Relaxed structures: P-3m1 La2O2S(01-11) on P4/nmm NdSF(001)

2 cells of La2O2S(01-11) on 4 of NdSF(001), with [2-1-10] along [100]; the film is strained by +1.3% and −2.7% in the plane and +1.0% along its normal. The learned potential PET-MAD placed the film on the substrate, for up to three pairs of terminations. DFT then relaxed up to 6 Å on each side of the interface, with the rest of the substrate held and the rest of the film rigid, and the same atoms of each slab alone.

The interface (24 F, 24 La, 24 Nd, 24 O and 36 S atoms), relaxed in r2SCAN+rVV10:
132
Lattice="3.932 0 0 0 15.7281 0 0 0 51.84" pbc="T T F"
S 1.971 -0.001 6.763
S 1.971 3.931 6.763
S 1.971 7.863 6.763
S 1.971 11.795 6.763
Nd 0.006 1.96 7.716
Nd 0.006 5.892 7.716
Nd 0.006 9.824 7.716
Nd 0.006 13.756 7.716
F 1.969 1.962 9.373
F 0.007 3.928 9.375
F 1.969 5.894 9.373
F 0.007 7.86 9.375
F 1.969 9.826 9.373
F 0.007 11.792 9.375
F 1.969 13.758 9.373
F 0.007 15.724 9.375
Nd 1.966 3.93 11.014
Nd 1.966 7.862 11.014
Nd 1.966 11.794 11.014
Nd 1.966 15.726 11.014
S 0 1.966 11.912
S 0 5.898 11.912
S 0 9.83 11.912
S 0 13.762 11.912
S 1.966 0 13.964
S 1.966 3.932 13.964
S 1.966 7.864 13.964
S 1.966 11.796 13.964
Nd 0 1.966 14.815
Nd 0 5.898 14.815
Nd 0 9.83 14.815
Nd 0 13.762 14.815
F 0 0 16.387
F 1.966 1.966 16.387
F 0 3.932 16.387
F 1.966 5.898 16.387
F 0 7.864 16.387
F 1.966 9.83 16.387
F 0 11.796 16.387
F 1.966 13.762 16.387
Nd 1.966 0 17.96
Nd 1.966 3.932 17.96
Nd 1.966 7.864 17.96
Nd 1.966 11.796 17.96
S 0 1.966 18.811
S 0 5.898 18.811
S 0 9.83 18.811
S 0 13.762 18.811
S 1.966 0 20.863
S 1.966 3.932 20.863
S 1.966 7.864 20.863
S 1.966 11.796 20.863
Nd 0.043 1.987 21.724
Nd 0.01 5.879 21.711
Nd 3.89 9.851 21.724
Nd 3.923 13.743 21.711
F 2.068 1.968 23.25
F 3.898 7.825 23.249
F 1.866 9.832 23.249
F 0.035 15.689 23.249
F 0.06 3.987 23.328
F 1.998 5.895 23.338
F 3.873 11.851 23.328
F 1.935 13.759 23.338
Nd 2.036 0.006 24.753
Nd 1.898 7.87 24.753
Nd 2.189 3.945 25.023
Nd 1.745 11.809 25.023
S 0.193 1.904 25.565
S 3.742 9.768 25.564
S 0.087 6.01 25.85
S 3.847 13.874 25.851
O 2.504 3.786 27.377
O 1.433 11.65 27.377
La 0.702 2.628 28.336
La 3.236 10.492 28.336
S 2.744 0.38 28.47
S 1.194 8.243 28.469
La 2.795 5.881 28.6
La 1.143 13.745 28.6
O 0.776 4.788 29.421
O 3.162 12.652 29.42
O 0.909 2.153 30.698
O 3.03 10.017 30.697
La 2.89 1.012 31.446
La 1.048 8.876 31.445
S 2.932 6.578 31.596
S 1.007 14.442 31.596
La 0.925 4.3 31.814
La 3.015 12.164 31.813
O 2.897 3.171 32.586
O 1.042 11.035 32.585
O 2.951 0.527 33.826
O 0.985 8.391 33.826
La 2.952 7.266 34.601
La 0.986 15.13 34.601
S 0.986 4.966 34.774
S 2.952 12.83 34.774
La 2.955 2.662 34.952
La 0.989 10.526 34.952
O 0.989 1.538 35.73
O 2.955 9.402 35.73
O 2.951 6.793 36.982
O 0.985 14.657 36.982
La 0.986 5.668 37.757
La 2.952 13.532 37.757
S 2.952 3.368 37.93
S 0.986 11.232 37.93
La 0.989 1.064 38.107
La 2.955 8.928 38.107
O 0.989 7.803 38.885
O 2.955 15.668 38.885
O 0.985 5.194 40.137
O 2.951 13.058 40.137
La 2.95 4.069 40.865
La 0.984 11.933 40.865
S 0.984 1.766 41.056
S 2.95 9.63 41.056
La 0.986 7.34 41.274
La 2.952 15.204 41.274
O 2.953 6.212 42.027
O 0.987 14.076 42.027
O 2.952 3.551 43.166
O 0.986 11.415 43.166
La 0.984 2.486 43.943
La 2.95 10.35 43.943
S 2.95 0.224 44.298
S 0.985 8.088 44.298
La 2.952 5.698 44.364
La 0.986 13.562 44.364
O 0.987 4.585 44.934
O 2.953 12.449 44.934

The strained slab of P-3m1 La2O2S(01-11) alone (24 La, 24 O and 12 S atoms), relaxed in r2SCAN+rVV10:
60
Lattice="3.932 0 0 0 15.7281 0 0 0 30.24" pbc="T T F"
O 2.958 3.815 6.504
O 0.991 11.679 6.503
La 0.992 2.706 7.088
La 2.957 10.57 7.088
S 2.958 0.32 7.162
S 0.992 8.184 7.162
La 2.958 5.923 7.5
La 0.991 13.787 7.5
O 0.992 4.856 8.278
O 2.957 12.72 8.278
O 0.992 2.175 9.426
O 2.958 10.039 9.426
La 2.958 1.049 10.184
La 0.992 8.913 10.184
S 2.958 6.62 10.396
S 0.992 14.484 10.396
La 0.992 4.326 10.595
La 2.958 12.19 10.595
O 2.958 3.195 11.343
O 0.992 11.059 11.343
O 2.956 0.577 12.589
O 0.99 8.441 12.589
La 2.957 7.316 13.364
La 0.991 15.18 13.364
S 0.992 5.016 13.537
S 2.958 12.88 13.537
La 2.961 2.712 13.714
La 0.995 10.577 13.714
O 0.994 1.588 14.492
O 2.96 9.452 14.492
O 2.956 6.843 15.744
O 0.99 14.707 15.744
La 0.991 5.718 16.519
La 2.957 13.582 16.519
S 2.958 3.418 16.692
S 0.992 11.282 16.692
La 0.995 1.114 16.869
La 2.961 8.978 16.869
O 0.994 7.854 17.647
O 2.96 15.718 17.647
O 0.99 5.245 18.9
O 2.956 13.109 18.9
La 2.955 4.119 19.627
La 0.989 11.983 19.627
S 0.99 1.816 19.819
S 2.956 9.681 19.819
La 0.991 7.39 20.036
La 2.957 15.254 20.036
O 2.959 6.263 20.789
O 0.993 14.127 20.789
O 2.958 3.601 21.929
O 0.992 11.465 21.929
La 0.989 2.536 22.706
La 2.955 10.4 22.706
S 2.956 0.274 23.06
La 2.958 5.748 23.126
S 0.99 8.138 23.06
La 0.991 13.612 23.126
O 0.992 4.636 23.697
O 2.958 12.5 23.697
